Relaxed surfaces of NaLiMn2Fe4P6O24 (P1)

Miller indices refer to the conventional cell with roughly a = 6.5 Å, b = 8.7 Å, c = 8.8 Å, alpha = 92.7°, beta = 106.7°, gamma = 106.3°. A slab's termination, or an adsorbate's site, needn't be the most stable one. Unless it was free, the lattice is the bulk crystal's, which may come from another functional.

A (011) slab (16 Fe, 4 Li, 8 Mn, 4 Na, 96 O and 24 P atoms), relaxed in r2SCAN+U with the first 72 atoms held:
152
Lattice="12.7924 0 0 -6.2404 12.4508 0 0 0 25.555" pbc="T T F"
O 2.965 4.416 9.163
O 9.361 4.416 9.163
O -0.279 7.946 9.165
O 6.117 7.946 9.165
O 1.16 2.701 9.729
O 7.556 2.701 9.729
O -1.941 9.797 9.74
O 4.455 9.797 9.74
Li 3.519 0.42 10.242
Li 9.916 0.42 10.242
Mn -0.839 3.384 10.217
Mn 5.557 3.384 10.217
P 2.357 3.53 10.256
P 8.753 3.53 10.256
Na -2.435 6.214 10.257
Na 3.961 6.214 10.257
P -0.798 8.882 10.262
P 5.598 8.882 10.262
Mn -4.002 9.066 10.278
Mn 2.394 9.066 10.278
O 3.473 2.531 10.731
O 9.869 2.531 10.731
O 0.382 9.735 10.783
O 6.779 9.735 10.783
O 1.892 4.454 11.381
O 8.289 4.454 11.381
O -1.398 7.995 11.36
O 4.998 7.995 11.36
O -1.082 4.924 11.591
O 5.314 4.924 11.591
O 2.286 7.393 11.647
O 8.683 7.393 11.647
O -0.781 2.038 12.144
O 5.615 2.038 12.144
O -3.863 10.369 12.072
O 2.533 10.369 12.072
O 3.705 0.026 12.151
O 10.101 0.026 12.151
O -5.654 12.406 12.299
O 0.743 12.406 12.299
Fe 3.706 1.916 12.737
Fe 10.102 1.916 12.737
O 1.668 2.206 12.697
O 8.064 2.206 12.697
O -1.44 10.27 12.729
O 4.957 10.27 12.729
Fe 0.585 10.538 12.657
Fe 6.981 10.538 12.657
P 0.383 1.343 12.913
P 6.779 1.343 12.913
P -2.746 11.112 12.868
P 3.651 11.112 12.868
P -1.347 4.866 13.076
P 5.05 4.866 13.076
P 1.908 7.559 13.087
P 8.304 7.559 13.087
O 0.608 8.408 13.236
O 7.004 8.408 13.236
O 3.771 3.995 13.311
O 10.167 3.995 13.311
Fe 1.741 4.305 13.318
Fe 8.137 4.305 13.318
Fe -1.427 8.132 13.309
Fe 4.969 8.132 13.309
O -1.54 6.258 13.683
O 4.856 6.258 13.683
O -0.185 4.176 13.846
O 6.212 4.176 13.846
O 1.658 6.219 13.837
O 8.054 6.219 13.837
O -3.365 8.297 13.881
O 3.031 8.297 13.881
O 4.824 0.992 6.181
O 11.233 1 6.188
O -3.939 10.975 6.542
O 2.499 10.971 6.545
O 4.862 4.175 6.649
O -1.534 4.188 6.653
O 3.16 6.215 6.841
O 9.552 6.223 6.837
O -0.096 6.266 6.779
O 6.299 6.255 6.772
O 1.73 8.277 6.778
O 8.114 8.282 6.782
O 0.945 3.928 7.071
O 7.343 3.923 7.069
O -2.183 8.589 7.066
O 4.225 8.574 7.066
Fe 3.047 4.342 7.238
Fe 9.444 4.347 7.238
Fe -0.117 8.135 7.281
Fe 6.268 8.121 7.28
P -0.34 4.87 7.36
P 6.054 4.86 7.355
P -3.433 7.637 7.4
P 2.971 7.631 7.401
O 0.045 10.298 7.367
O 6.403 10.309 7.381
P 4.303 1.304 7.516
P 10.706 1.313 7.52
O 2.968 2.212 7.514
O 9.368 2.216 7.513
P -5.069 11.104 7.585
P 1.359 11.098 7.58
O 0.836 0.134 7.828
O 7.253 0.128 7.808
Fe -2.449 10.596 7.838
Fe 3.989 10.604 7.839
Fe 0.904 2.006 7.862
Fe 7.303 1.999 7.862
O 3.953 0.04 8.397
O 10.362 0.05 8.405
O -1.029 2.097 8.41
O 5.366 2.08 8.408
O 5.832 4.929 8.85
O -4.258 10.575 8.826
O 2.16 10.578 8.829
O -0.563 4.935 8.854
O -3.553 7.574 8.909
O 2.847 7.572 8.91
O -3.109 11.204 14.342
O 3.29 11.205 14.343
O 0.076 1.276 14.4
O 6.472 1.276 14.4
O 3.432 1.629 14.587
O 9.83 1.63 14.588
O 0.495 10.71 14.6
O 6.89 10.709 14.602
O 1.957 3.646 15.187
O 8.354 3.648 15.187
O 5.298 8.742 15.217
O -1.105 8.755 15.221
Li 6.932 7.218 15.342
Li 0.558 7.212 15.35
Na 1.58 0.017 15.595
Na 7.972 0.012 15.603
Mn -0.134 2.915 15.628
Mn 6.265 2.915 15.629
Mn -3.186 9.506 15.554
Mn 3.217 9.508 15.556
P 3.023 2.593 15.764
P 9.418 2.593 15.764
P 0.011 9.795 15.766
P 6.401 9.793 15.763
O 1.261 8.9 16.104
O 7.653 8.906 16.114
O 4.329 3.245 16.234
O 10.724 3.244 16.237
O 2.193 1.832 16.767
O 8.587 1.833 16.766
O 5.757 10.546 16.862
O -0.611 10.551 16.874

A (011) slab (16 Fe, 4 Li, 8 Mn, 4 Na, 96 O and 24 P atoms), relaxed in r2SCAN+U with the first 52 atoms held:
152
Lattice="12.7924 0 0 -6.2404 12.4508 0 0 0 25.555" pbc="T T F"
O 4.824 0.992 6.181
O 11.233 1 6.188
O -3.939 10.975 6.542
O 2.499 10.971 6.545
O 4.862 4.175 6.649
O -1.534 4.188 6.653
O 3.16 6.215 6.841
O 9.552 6.223 6.837
O -0.096 6.266 6.779
O 6.299 6.255 6.772
O 1.73 8.277 6.778
O 8.114 8.282 6.782
O 0.945 3.928 7.071
O 7.343 3.923 7.069
O -2.183 8.589 7.066
O 4.225 8.574 7.066
Fe 3.047 4.342 7.238
Fe 9.444 4.347 7.238
Fe -0.117 8.135 7.281
Fe 6.268 8.121 7.28
P -0.34 4.87 7.36
P 6.054 4.86 7.355
P -3.433 7.637 7.4
P 2.971 7.631 7.401
O 0.045 10.298 7.367
O 6.403 10.309 7.381
P 4.303 1.304 7.516
P 10.706 1.313 7.52
O 2.968 2.212 7.514
O 9.368 2.216 7.513
P -5.069 11.104 7.585
P 1.359 11.098 7.58
O 0.836 0.134 7.828
O 7.253 0.128 7.808
Fe -2.449 10.596 7.838
Fe 3.989 10.604 7.839
Fe 0.904 2.006 7.862
Fe 7.303 1.999 7.862
O 3.953 0.04 8.397
O 10.362 0.05 8.405
O -1.029 2.097 8.41
O 5.366 2.08 8.408
O 5.832 4.929 8.85
O -4.258 10.575 8.826
O 2.16 10.578 8.829
O -0.563 4.935 8.854
O -3.553 7.574 8.909
O 2.847 7.572 8.91
O 2.965 4.416 9.163
O 9.361 4.416 9.163
O -0.279 7.946 9.165
O 6.117 7.946 9.165
O 1.18 2.669 9.709
O 7.577 2.667 9.707
O -1.909 9.871 9.653
O 4.491 9.869 9.659
Na -2.226 6.184 10.107
Na 4.168 6.182 10.109
Mn -0.851 3.323 10.232
Mn 5.545 3.32 10.229
P -0.833 8.922 10.219
P 5.566 8.919 10.223
Li 3.583 0.38 10.28
Li 9.968 0.376 10.282
P 2.368 3.512 10.267
P 8.764 3.511 10.267
Mn -4.041 9.043 10.298
Mn 2.356 9.046 10.293
O 3.464 2.503 10.736
O 9.86 2.503 10.737
O 0.326 9.73 10.823
O 6.725 9.724 10.828
O -1.503 8.022 11.279
O 4.898 8.017 11.281
O 1.886 4.415 11.387
O 8.279 4.414 11.386
O 2.193 7.322 11.53
O 8.589 7.319 11.532
O -1.075 4.885 11.606
O 5.32 4.882 11.605
O -0.855 1.995 12.213
O 5.541 1.994 12.212
O -3.927 10.331 12.154
O 2.469 10.331 12.154
O -2.594 12.424 12.28
O 3.802 12.423 12.281
O -5.697 12.393 12.383
O 0.7 12.393 12.379
O 1.59 2.199 12.719
O 7.987 2.199 12.719
Fe 0.525 10.527 12.704
Fe 6.921 10.526 12.708
Fe 3.63 1.876 12.832
Fe 10.027 1.875 12.832
O -1.505 10.207 12.76
O 4.891 10.205 12.76
P -2.802 11.045 12.947
P 3.595 11.045 12.947
P 0.321 1.331 12.979
P 6.718 1.33 12.978
P 1.858 7.482 12.972
P 8.254 7.481 12.975
P -1.345 4.82 13.088
P 5.051 4.818 13.087
Fe -1.447 8.103 13.204
Fe 4.949 8.1 13.206
O 0.583 8.358 13.195
O 6.981 8.357 13.198
O 3.772 3.962 13.331
O 10.168 3.965 13.331
Fe 1.752 4.274 13.358
Fe 8.148 4.273 13.358
O -1.476 6.227 13.702
O 4.919 6.224 13.7
O -3.364 8.187 13.731
O 3.031 8.187 13.73
O 1.57 6.186 13.754
O 7.967 6.185 13.758
O -0.199 4.127 13.875
O 6.197 4.125 13.874
O -3.145 11.096 14.428
O 3.252 11.095 14.429
O 0.041 1.263 14.472
O 6.437 1.261 14.471
O 0.449 10.632 14.634
O 6.843 10.632 14.639
O 3.339 1.59 14.665
O 9.736 1.591 14.665
O 1.956 3.674 15.229
O 8.351 3.674 15.229
Li 0.345 7.087 15.162
Li 6.743 7.087 15.165
O -1.171 8.687 15.185
O 5.226 8.681 15.184
Mn -3.266 9.298 15.492
Mn 3.132 9.297 15.492
Mn -0.141 2.893 15.706
Mn 6.257 2.891 15.706
Na -4.71 12.4 15.683
Na 1.682 12.398 15.686
P 2.962 2.584 15.831
P 9.358 2.584 15.831
P -0.02 9.662 15.768
P 6.372 9.66 15.77
O 1.205 8.706 16.009
O 7.6 8.707 16.014
O 4.29 3.178 16.307
O 10.684 3.178 16.309
O 2.067 1.863 16.812
O 8.461 1.862 16.81
O -0.549 10.386 16.939
O 5.833 10.379 16.94

A (011) slab (16 Fe, 4 Li, 8 Mn, 4 Na, 96 O and 24 P atoms), relaxed in r2SCAN+U with the first 40 atoms held:
152
Lattice="12.7924 0 0 -6.2404 12.4508 0 0 0 25.555" pbc="T T F"
O 5.757 10.546 6.193
O -0.611 10.551 6.181
O 2.193 1.832 6.288
O 8.587 1.833 6.289
O 4.329 3.245 6.821
O 10.724 3.244 6.818
O 7.653 8.906 6.941
O 1.261 8.9 6.951
P 3.023 2.593 7.29
P 9.418 2.593 7.291
P 0.011 9.795 7.289
P 6.401 9.793 7.291
Mn -0.134 2.915 7.427
Mn 6.265 2.915 7.426
Na 1.58 0.017 7.46
Na 7.972 0.012 7.452
Mn -3.186 9.506 7.501
Mn 3.217 9.508 7.499
Li 0.558 7.212 7.705
Li 6.932 7.218 7.713
O 5.298 8.742 7.838
O -1.105 8.755 7.834
O 1.957 3.646 7.868
O 8.354 3.648 7.868
O 3.432 1.629 8.468
O 9.83 1.63 8.467
O 0.495 10.71 8.455
O 6.89 10.709 8.453
O 0.076 1.276 8.655
O 6.472 1.276 8.655
O -3.109 11.204 8.712
O 3.29 11.205 8.712
O -0.185 4.176 9.209
O 6.212 4.176 9.209
O 1.658 6.219 9.218
O 8.054 6.219 9.218
O -3.365 8.297 9.174
O 3.031 8.297 9.174
O -1.54 6.258 9.372
O 4.856 6.258 9.372
Fe 1.774 4.317 9.712
Fe 8.17 4.318 9.713
O 3.784 3.985 9.761
O 10.181 3.986 9.763
Fe -1.423 8.14 9.816
Fe 4.972 8.138 9.818
O 0.614 8.377 9.823
O 7.011 8.377 9.823
P -1.344 4.862 9.989
P 5.052 4.861 9.989
P 1.92 7.539 9.985
P 8.317 7.538 9.985
P 0.365 1.357 10.143
P 6.762 1.358 10.143
P -2.75 11.086 10.178
P 3.647 11.086 10.179
Fe 3.673 1.9 10.299
Fe 10.07 1.899 10.3
O -1.46 10.23 10.303
O 4.936 10.229 10.304
O 1.633 2.225 10.376
O 8.03 2.225 10.375
Fe 0.572 10.566 10.378
Fe 6.968 10.566 10.377
O -5.654 12.424 10.75
O 0.743 12.425 10.751
O -0.806 2.035 10.905
O 5.591 2.035 10.905
O -3.877 10.351 10.945
O 2.519 10.35 10.945
O -2.528 12.445 10.876
O 3.868 12.444 10.876
O 2.316 7.383 11.417
O 8.714 7.38 11.416
O -1.056 4.929 11.466
O 5.338 4.927 11.467
O 1.891 4.434 11.685
O 8.282 4.431 11.687
O -1.433 8.079 11.786
O 4.964 8.073 11.784
O 0.36 9.806 12.228
O 6.76 9.798 12.222
O 3.484 2.506 12.322
O 9.88 2.508 12.322
Li 3.635 0.37 12.829
Li 10.019 0.37 12.83
Mn -0.825 3.343 12.828
Mn 5.572 3.338 12.829
P 2.384 3.511 12.787
P 8.778 3.511 12.788
P -0.802 9.006 12.846
P 5.599 8.998 12.842
Mn -4.019 9.067 12.76
Mn 2.376 9.071 12.766
Na -2.265 6.222 12.883
Na 4.122 6.218 12.877
O 1.209 2.668 13.362
O 7.606 2.664 13.365
O -1.884 9.946 13.418
O 4.521 9.94 13.415
O 3.017 4.402 13.873
O 9.41 4.405 13.873
O -0.199 8.104 13.933
O 6.203 8.095 13.928
O -3.477 7.628 14.146
O 2.921 7.626 14.146
O -0.522 4.94 14.176
O 5.874 4.93 14.178
O -4.266 10.554 14.281
O 2.157 10.56 14.283
O 3.962 0.063 14.706
O 10.371 0.072 14.701
O -1.01 2.109 14.65
O 5.387 2.09 14.654
Fe 0.931 2.018 15.218
Fe 7.332 2.01 15.22
O 0.856 0.146 15.256
O 7.275 0.141 15.282
Fe -2.44 10.628 15.29
Fe 4.002 10.634 15.291
P -5.056 11.119 15.517
P 1.376 11.112 15.528
P 4.33 1.333 15.569
P 10.733 1.343 15.565
O 2.995 2.238 15.583
O 9.395 2.243 15.585
P -0.306 4.894 15.674
P 6.089 4.881 15.676
P -3.39 7.664 15.66
P 3.014 7.657 15.659
Fe 3.077 4.356 15.798
Fe 9.473 4.362 15.798
Fe -0.082 8.186 15.82
Fe 6.304 8.166 15.816
O 0.063 10.327 15.787
O 6.417 10.339 15.768
O 7.374 3.947 15.978
O 0.977 3.956 15.975
O -2.148 8.611 16.027
O 4.262 8.594 16.027
O 3.192 6.232 16.193
O 9.582 6.241 16.198
O -0.069 6.295 16.245
O 6.329 6.282 16.247
O 1.774 8.297 16.288
O 8.156 8.303 16.281
O -1.501 4.216 16.382
O 4.895 4.203 16.384
O -3.921 11.008 16.561
O 2.522 11.002 16.562
O 4.872 1.034 16.899
O 11.283 1.047 16.893

A (011) slab with H added as an adsorbate (16 Fe, 1 H, 4 Li, 8 Mn, 4 Na, 96 O and 24 P atoms, net moment 1 μB), relaxed in r2SCAN+U with the first 40 atoms held:
153
Lattice="12.7924 0 0 -6.2404 12.4508 0 0 0 25.555" pbc="T T F"
O 5.757 10.546 6.193
O -0.611 10.551 6.181
O 2.193 1.832 6.288
O 8.587 1.833 6.289
O 4.329 3.245 6.821
O 10.724 3.244 6.818
O 7.653 8.906 6.941
O 1.261 8.9 6.951
P 3.023 2.593 7.29
P 9.418 2.593 7.291
P 0.011 9.795 7.289
P 6.401 9.793 7.291
Mn -0.134 2.915 7.427
Mn 6.265 2.915 7.426
Na 1.58 0.017 7.46
Na 7.972 0.012 7.452
Mn -3.186 9.506 7.501
Mn 3.217 9.508 7.499
Li 0.558 7.212 7.705
Li 6.932 7.218 7.713
O 5.298 8.742 7.838
O -1.105 8.755 7.834
O 1.957 3.646 7.868
O 8.354 3.648 7.868
O 3.432 1.629 8.468
O 9.83 1.63 8.467
O 0.495 10.71 8.455
O 6.89 10.709 8.453
O 0.076 1.276 8.655
O 6.472 1.276 8.655
O -3.109 11.204 8.712
O 3.29 11.205 8.712
O -0.185 4.176 9.209
O 6.212 4.176 9.209
O 1.658 6.219 9.218
O 8.054 6.219 9.218
O -3.365 8.297 9.174
O 3.031 8.297 9.174
O -1.54 6.258 9.372
O 4.856 6.258 9.372
Fe 1.777 4.314 9.726
Fe 8.171 4.314 9.72
O 3.782 3.988 9.772
O 10.185 3.985 9.753
Fe -1.418 8.136 9.817
Fe 4.965 8.136 9.814
O 0.613 8.381 9.821
O 7.012 8.376 9.835
P -1.347 4.863 9.975
P 5.055 4.86 9.995
P 1.919 7.54 9.99
P 8.318 7.535 9.979
P 0.369 1.352 10.14
P 6.762 1.358 10.141
P -2.752 11.076 10.178
P 3.651 11.089 10.181
Fe 3.677 1.896 10.301
Fe 10.062 1.896 10.303
O -1.462 10.22 10.308
O 4.937 10.223 10.298
O 1.637 2.218 10.373
O 8.023 2.235 10.37
Fe 0.576 10.568 10.379
Fe 6.963 10.559 10.375
O -5.653 12.418 10.749
O 0.747 12.424 10.746
O -0.798 2.032 10.903
O 5.588 2.028 10.903
O -3.881 10.34 10.946
O 2.522 10.356 10.95
O -2.531 12.434 10.874
O 3.898 12.441 10.884
O -1.05 4.962 11.449
O 2.303 7.394 11.425
O 8.722 7.365 11.409
O 5.348 4.917 11.472
O 1.88 4.39 11.724
O 8.322 4.468 11.68
O -1.417 8.066 11.797
O 4.937 8.076 11.783
O 0.364 9.813 12.243
O 6.738 9.799 12.229
O 3.479 2.458 12.321
O 9.885 2.52 12.269
Mn -0.715 3.413 12.74
Mn -4.038 9.004 12.731
Li 3.581 0.346 12.787
Mn 5.603 3.304 12.844
P 2.388 3.458 12.819
P 8.784 3.504 12.767
P 5.578 8.993 12.841
Mn 2.375 9.104 12.795
Li 10.404 0.493 12.869
Na -2.272 6.2 12.882
Na 4.168 6.196 12.917
P -0.792 8.997 12.854
O 7.615 2.676 13.329
O 1.231 2.64 13.433
O -1.888 9.924 13.425
O 4.501 9.935 13.433
O 3.076 4.336 13.891
O 9.441 4.36 13.88
O 6.181 8.075 13.917
O -0.182 8.115 13.953
O -0.447 4.988 14.149
O 5.893 4.894 14.2
O -3.495 7.581 14.159
O 2.923 7.621 14.151
O 11.706 2.064 14.297
O -4.309 10.406 14.285
O 2.146 10.632 14.387
O 5.306 1.996 14.638
O -2.356 12.423 14.681
O 0.845 0.076 15.025
O 10.479 0.051 14.951
Fe 7.45 1.959 15.249
Fe 0.735 1.955 15.326
Fe -2.547 10.51 15.269
Fe 4.037 10.573 15.348
P 4.233 1.277 15.447
P 10.887 1.453 15.485
P -5.117 11.089 15.452
P -0.259 4.911 15.648
O 7.189 0.069 15.71
O 2.964 2.139 15.699
P 6.125 4.834 15.695
P -3.413 7.637 15.671
P 3.033 7.61 15.663
P 1.411 11.057 15.709
O 9.582 2.242 15.775
Fe 3.1 4.308 15.801
Fe 9.482 4.367 15.795
Fe 6.289 8.106 15.808
Fe -0.047 8.179 15.843
O 6.351 10.332 15.753
O 1.003 3.958 15.968
O 7.439 3.981 16.004
O 4.284 8.543 16.04
O -2.184 8.611 16.03
O 0.12 10.219 15.95
O 3.231 6.18 16.172
O 9.589 6.237 16.244
O -1.464 4.224 16.317
O -0.043 6.299 16.263
O 6.292 6.252 16.271
O 1.813 8.238 16.326
O 8.13 8.28 16.287
O 4.931 4.123 16.391
O -4.008 11.033 16.528
O 11.947 1.47 16.581
H 5.661 0.426 16.738
O 2.607 10.879 16.683
O 4.79 0.866 16.858

A (011) slab with H added as an adsorbate (16 Fe, 1 H, 4 Li, 8 Mn, 4 Na, 96 O and 24 P atoms, net moment 1 μB), relaxed in r2SCAN+U with the first 40 atoms held:
153
Lattice="12.7924 0 0 -6.2404 12.4508 0 0 0 25.555" pbc="T T F"
O 5.757 10.546 6.193
O -0.611 10.551 6.181
O 2.193 1.832 6.288
O 8.587 1.833 6.289
O 4.329 3.245 6.821
O 10.724 3.244 6.818
O 7.653 8.906 6.941
O 1.261 8.9 6.951
P 3.023 2.593 7.29
P 9.418 2.593 7.291
P 0.011 9.795 7.289
P 6.401 9.793 7.291
Mn -0.134 2.915 7.427
Mn 6.265 2.915 7.426
Na 1.58 0.017 7.46
Na 7.972 0.012 7.452
Mn -3.186 9.506 7.501
Mn 3.217 9.508 7.499
Li 0.558 7.212 7.705
Li 6.932 7.218 7.713
O 5.298 8.742 7.838
O -1.105 8.755 7.834
O 1.957 3.646 7.868
O 8.354 3.648 7.868
O 3.432 1.629 8.468
O 9.83 1.63 8.467
O 0.495 10.71 8.455
O 6.89 10.709 8.453
O 0.076 1.276 8.655
O 6.472 1.276 8.655
O -3.109 11.204 8.712
O 3.29 11.205 8.712
O -0.185 4.176 9.209
O 6.212 4.176 9.209
O 1.658 6.219 9.218
O 8.054 6.219 9.218
O -3.365 8.297 9.174
O 3.031 8.297 9.174
O -1.54 6.258 9.372
O 4.856 6.258 9.372
Fe 1.787 4.316 9.716
Fe 8.165 4.317 9.709
O 3.777 3.995 9.771
O 10.177 3.989 9.758
Fe -1.416 8.138 9.823
Fe 4.966 8.134 9.803
O 0.616 8.379 9.82
O 7.017 8.374 9.823
P -1.351 4.865 9.97
P 5.05 4.861 9.989
P 1.92 7.54 9.989
P 8.322 7.535 9.983
P 0.371 1.34 10.142
P 6.765 1.352 10.139
P -2.744 11.071 10.175
P 3.66 11.085 10.179
Fe 3.661 1.849 10.34
Fe 10.055 1.889 10.298
O -1.454 10.211 10.294
O 4.94 10.209 10.295
O 1.637 2.203 10.386
O 8.028 2.226 10.369
Fe 6.979 10.537 10.369
Fe 0.584 10.565 10.376
O -5.664 12.402 10.75
O 0.752 12.42 10.741
O -0.798 2.014 10.917
O 5.597 2.03 10.903
O 2.531 10.357 10.948
O -2.528 12.409 10.901
O 3.927 12.437 10.874
O -3.864 10.338 10.966
O -1.064 4.973 11.444
O 2.307 7.393 11.425
O 8.72 7.362 11.415
O 5.35 4.933 11.463
O 1.808 4.419 11.713
O 8.241 4.434 11.692
O 4.953 8.035 11.769
O -1.404 8.075 11.802
O 9.899 2.555 12.249
O 0.379 9.818 12.233
O 6.747 9.762 12.195
O 3.527 2.61 12.287
Mn -0.644 3.44 12.699
Li 10.728 0.551 12.79
Mn 5.592 3.29 12.763
P 2.386 3.515 12.802
P 8.802 3.513 12.757
Na 4.08 6.204 12.843
Mn -4.047 8.961 12.804
P 5.601 8.954 12.817
Mn 2.378 9.11 12.791
Na -2.166 6.225 12.932
P -0.799 9.035 12.85
Li -2.959 11.779 12.996
O 7.657 2.62 13.357
O 1.255 2.65 13.413
O 4.524 9.889 13.413
O -1.884 9.975 13.395
O 3.011 4.427 13.885
O 9.416 4.391 13.869
O 6.231 8.044 13.89
O -0.198 8.167 13.974
O -0.439 4.989 14.141
O -4.349 10.542 14.149
O 11.675 2.06 14.226
O 5.898 4.826 14.164
O -3.405 7.572 14.204
O 2.923 7.619 14.154
O 2.195 10.604 14.365
O 3.934 0.035 14.644
O 5.466 2.013 14.725
O 10.49 0.03 14.84
O 0.821 0.128 15.024
Fe 7.446 1.972 15.168
Fe 0.717 1.969 15.276
Fe 4.147 10.556 15.312
P 4.277 1.287 15.422
P 10.853 1.424 15.4
Fe -2.439 10.505 15.446
P -5.101 11.111 15.381
O 7.332 0.132 15.613
O 3.052 2.214 15.633
O 9.504 2.202 15.649
P -0.253 4.907 15.64
P 6.116 4.802 15.66
P -3.357 7.62 15.719
P 3.048 7.611 15.664
O 6.336 10.338 15.655
P 1.503 11.075 15.677
Fe 3.091 4.318 15.784
Fe 9.491 4.372 15.78
Fe 6.337 8.098 15.777
Fe -0.036 8.186 15.858
O 0.992 3.936 15.963
O 7.412 3.865 15.972
O 4.322 8.519 16.026
O 0.196 10.297 15.977
O 3.236 6.182 16.183
O 6.385 6.209 16.204
O -2.101 8.485 16.151
O -1.472 4.211 16.286
O 9.527 6.191 16.279
O -0.024 6.284 16.26
O 1.833 8.248 16.334
O 8.169 8.29 16.282
O 4.929 4.145 16.392
O 11.851 1.48 16.535
O -4.086 11.034 16.514
O 2.7 10.931 16.648
H 5.546 0.343 16.857
O 4.752 0.901 16.881

A (011) slab with H added as an adsorbate (16 Fe, 1 H, 4 Li, 8 Mn, 4 Na, 96 O and 24 P atoms, net moment 1 μB), relaxed in r2SCAN+U with the first 52 atoms held:
153
Lattice="12.7924 0 0 -6.2404 12.4508 0 0 0 25.555" pbc="T T F"
O 4.824 0.992 6.181
O 11.233 1 6.188
O -3.939 10.975 6.542
O 2.499 10.971 6.545
O 4.862 4.175 6.649
O -1.534 4.188 6.653
O 3.16 6.215 6.841
O 9.552 6.223 6.837
O -0.096 6.266 6.779
O 6.299 6.255 6.772
O 1.73 8.277 6.778
O 8.114 8.282 6.782
O 0.945 3.928 7.071
O 7.343 3.923 7.069
O -2.183 8.589 7.066
O 4.225 8.574 7.066
Fe 3.047 4.342 7.238
Fe 9.444 4.347 7.238
Fe -0.117 8.135 7.281
Fe 6.268 8.121 7.28
P -0.34 4.87 7.36
P 6.054 4.86 7.355
P -3.433 7.637 7.4
P 2.971 7.631 7.401
O 0.045 10.298 7.367
O 6.403 10.309 7.381
P 4.303 1.304 7.516
P 10.706 1.313 7.52
O 2.968 2.212 7.514
O 9.368 2.216 7.513
P -5.069 11.104 7.585
P 1.359 11.098 7.58
O 0.836 0.134 7.828
O 7.253 0.128 7.808
Fe -2.449 10.596 7.838
Fe 3.989 10.604 7.839
Fe 0.904 2.006 7.862
Fe 7.303 1.999 7.862
O 3.953 0.04 8.397
O 10.362 0.05 8.405
O -1.029 2.097 8.41
O 5.366 2.08 8.408
O 5.832 4.929 8.85
O -4.258 10.575 8.826
O 2.16 10.578 8.829
O -0.563 4.935 8.854
O -3.553 7.574 8.909
O 2.847 7.572 8.91
O 2.965 4.416 9.163
O 9.361 4.416 9.163
O -0.279 7.946 9.165
O 6.117 7.946 9.165
O 1.196 2.658 9.707
O 7.566 2.674 9.707
O -1.908 9.868 9.66
O 4.496 9.863 9.668
Na -2.277 6.175 10.144
Na 4.166 6.178 10.105
Mn -0.843 3.338 10.245
Mn 5.554 3.32 10.229
P -0.831 8.918 10.223
P 5.565 8.907 10.227
Li 3.579 0.372 10.277
Li 10.022 0.437 10.274
P 2.376 3.505 10.264
P 8.782 3.488 10.256
Mn -4.033 9.027 10.301
Mn 2.358 9.049 10.286
O 3.482 2.509 10.741
O 9.876 2.471 10.65
O 0.327 9.723 10.833
O 6.738 9.7 10.831
O -1.503 8.02 11.287
O 4.903 7.998 11.283
O 1.88 4.404 11.385
O 8.33 4.355 11.422
O 2.195 7.323 11.529
O 8.59 7.276 11.53
O 5.339 4.887 11.615
O -1.145 4.894 11.671
O -0.756 2.024 12.085
O 3.866 12.362 12.145
O -3.903 10.304 12.165
O 2.478 10.29 12.174
O 5.54 1.983 12.254
O -5.65 12.386 12.324
O -2.583 12.411 12.288
O 0.686 12.377 12.427
Fe 10.103 1.904 12.742
O 1.642 2.187 12.733
O 4.913 10.161 12.747
Fe 0.551 10.513 12.715
Fe 6.936 10.528 12.666
Fe 3.644 1.864 12.843
O 7.972 2.17 12.815
O -1.486 10.2 12.794
P 0.346 1.33 12.903
P 3.638 11.052 12.871
P 6.706 1.308 13.036
P 8.26 7.411 12.977
P 1.864 7.475 12.973
P -2.789 11.036 12.958
P 5.065 4.829 13.093
P -1.344 4.838 13.165
Fe -1.439 8.108 13.21
Fe 4.952 8.11 13.208
O 0.585 8.345 13.206
O 6.984 8.278 13.22
O 3.792 3.966 13.349
Fe 1.755 4.264 13.347
Fe 8.198 4.168 13.392
O 10.172 4.028 13.506
O 1.591 6.171 13.745
O 4.94 6.229 13.722
O -3.354 8.136 13.724
O 3.034 8.182 13.736
O 8.006 6.111 13.764
O -1.37 6.255 13.79
O -0.184 4.106 13.9
O 6.213 4.135 13.89
O -0.01 1.244 14.384
O -3.139 11.096 14.439
O 3.328 11.201 14.372
O 6.36 1.232 14.525
O 6.882 10.598 14.584
O 9.742 1.384 14.719
O 3.338 1.583 14.693
O 0.526 10.596 14.658
H 9.648 0.407 14.843
Li 0.323 6.993 15.12
Li 6.726 7.078 15.108
O 1.954 3.686 15.223
O -1.192 8.737 15.235
O 5.192 8.748 15.203
O 8.294 3.402 15.338
Mn 3.063 9.395 15.42
Mn -3.32 9.279 15.452
Mn 6.079 2.951 15.611
Mn -0.144 2.817 15.696
P 6.386 9.674 15.748
Na -4.817 12.353 15.673
P 2.893 2.566 15.835
P 0.021 9.626 15.779
P 9.316 2.367 15.964
O 1.202 8.625 16.006
O 7.576 8.673 15.997
O 10.653 2.99 16.343
O 4.203 3.127 16.407
Na 0.734 12.368 16.369
O 1.923 1.85 16.76
O 8.55 1.527 16.935
O 5.96 10.482 16.908
O -0.389 10.428 16.962
